Relaxed surfaces of CoPd (P-3m1)

Miller indices refer to the conventional cell with roughly a = 2.6 Å, c = 8.5 Å. A slab's termination, or an adsorbate's site, needn't be the most stable one. Unless it was free, the lattice is the bulk crystal's, which may come from another functional.

A (0001) slab (4 Co and 4 Pd atoms, net moment 9.4 μB), relaxed in r2SCAN:
8
Lattice="2.6678 0 0 -1.3339 2.3104 0 0 0 28.8591" pbc="T T F"
Pd 0 1.54 7.134
Co 1.334 0.77 9.222
Co 0 1.54 11.113
Pd 1.334 0.77 13.227
Pd 0 1.54 15.632
Co 1.334 0.77 17.746
Co 0 1.54 19.637
Pd 1.334 0.77 21.725

A (0001) slab with O added as an adsorbate (28 Co, 1 O and 28 Pd atoms, net moment 64.7 μB), relaxed in r2SCAN with the first 28 atoms held:
57
Lattice="-1.3339 6.9312 0 -6.6695 2.3104 0 0 0 28.8591" pbc="T T F"
Pd -2.668 1.54 5.884
Pd -6.67 3.851 5.884
Pd -4.002 3.851 5.884
Pd -1.334 3.851 5.884
Pd -5.336 6.161 5.884
Pd -2.668 6.161 5.884
Pd -6.67 8.471 5.884
Co -1.334 0.77 7.972
Co -5.336 3.081 7.972
Co -2.668 3.081 7.972
Co -6.67 5.391 7.972
Co -4.002 5.391 7.972
Co -1.334 5.391 7.972
Co -5.336 7.701 7.972
Co -2.668 1.54 9.863
Co -6.67 3.851 9.863
Co -4.002 3.851 9.863
Co -1.334 3.851 9.863
Co -5.336 6.161 9.863
Co -2.668 6.161 9.863
Co -6.67 8.471 9.863
Pd -1.334 0.77 11.977
Pd -5.336 3.081 11.977
Pd -2.668 3.081 11.977
Pd -6.67 5.391 11.977
Pd -4.002 5.391 11.977
Pd -1.334 5.391 11.977
Pd -5.336 7.701 11.977
Pd -2.664 1.544 14.354
Pd -6.668 3.845 14.354
Pd -4.002 3.851 14.376
Pd -1.332 3.856 14.406
Pd -5.341 6.159 14.406
Pd -2.673 6.162 14.354
Pd -6.665 8.467 14.406
Co -1.334 0.77 16.509
Co -5.358 3.1 16.505
Co -2.673 3.051 16.505
Co -6.697 5.28 16.509
Co -3.974 5.401 16.505
Co -1.416 5.47 16.509
Co -5.226 7.733 16.509
Co -6.67 6.931 18.323
Co -4.008 2.33 18.4
Co -1.376 2.297 18.399
Co -6.66 2.353 18.399
Co -5.315 4.616 18.4
Co -2.682 4.605 18.4
Co -3.969 6.902 18.399
Pd -6.688 5.399 20.441
Pd -1.318 5.403 20.441
Pd -5.333 7.682 20.441
Pd -1.334 0.77 20.478
Pd -5.336 3.075 20.537
Pd -2.663 3.083 20.537
Pd -4.007 5.394 20.537
O -4.002 3.851 21.896

A (0001) slab (28 Co and 28 Pd atoms, net moment 65 μB), relaxed in r2SCAN with the first 28 atoms held:
56
Lattice="-1.3339 6.9312 0 -6.6695 2.3104 0 0 0 28.8591" pbc="T T F"
Pd -2.668 1.54 5.884
Pd -6.67 3.851 5.884
Pd -4.002 3.851 5.884
Pd -1.334 3.851 5.884
Pd -5.336 6.161 5.884
Pd -2.668 6.161 5.884
Pd -6.67 8.471 5.884
Co -1.334 0.77 7.972
Co -5.336 3.081 7.972
Co -2.668 3.081 7.972
Co -6.67 5.391 7.972
Co -4.002 5.391 7.972
Co -1.334 5.391 7.972
Co -5.336 7.701 7.972
Co -2.668 1.54 9.863
Co -6.67 3.851 9.863
Co -4.002 3.851 9.863
Co -1.334 3.851 9.863
Co -5.336 6.161 9.863
Co -2.668 6.161 9.863
Co -6.67 8.471 9.863
Pd -1.334 0.77 11.977
Pd -5.336 3.081 11.977
Pd -2.668 3.081 11.977
Pd -6.67 5.391 11.977
Pd -4.002 5.391 11.977
Pd -1.334 5.391 11.977
Pd -5.336 7.701 11.977
Pd -2.666 1.542 14.37
Pd -6.669 3.849 14.37
Pd -4.002 3.851 14.38
Pd -1.334 3.853 14.385
Pd -5.338 6.16 14.385
Pd -2.67 6.162 14.37
Pd -6.668 8.47 14.385
Co -1.334 0.77 16.51
Co -5.34 3.078 16.505
Co -2.663 3.078 16.505
Co -6.684 5.352 16.501
Co -4.002 5.396 16.505
Co -1.36 5.422 16.501
Co -5.295 7.708 16.501
Co -0.001 0.007 18.415
Co -4.006 2.314 18.41
Co -1.339 2.306 18.415
Co -5.33 4.623 18.41
Co -2.668 4.615 18.41
Co -6.67 6.931 18.387
Co -3.995 6.929 18.415
Pd -1.334 0.77 20.511
Pd -5.336 3.082 20.506
Pd -2.669 3.08 20.506
Pd -6.669 5.393 20.495
Pd -4.001 5.39 20.506
Pd -1.333 5.39 20.495
Pd -5.337 7.701 20.495
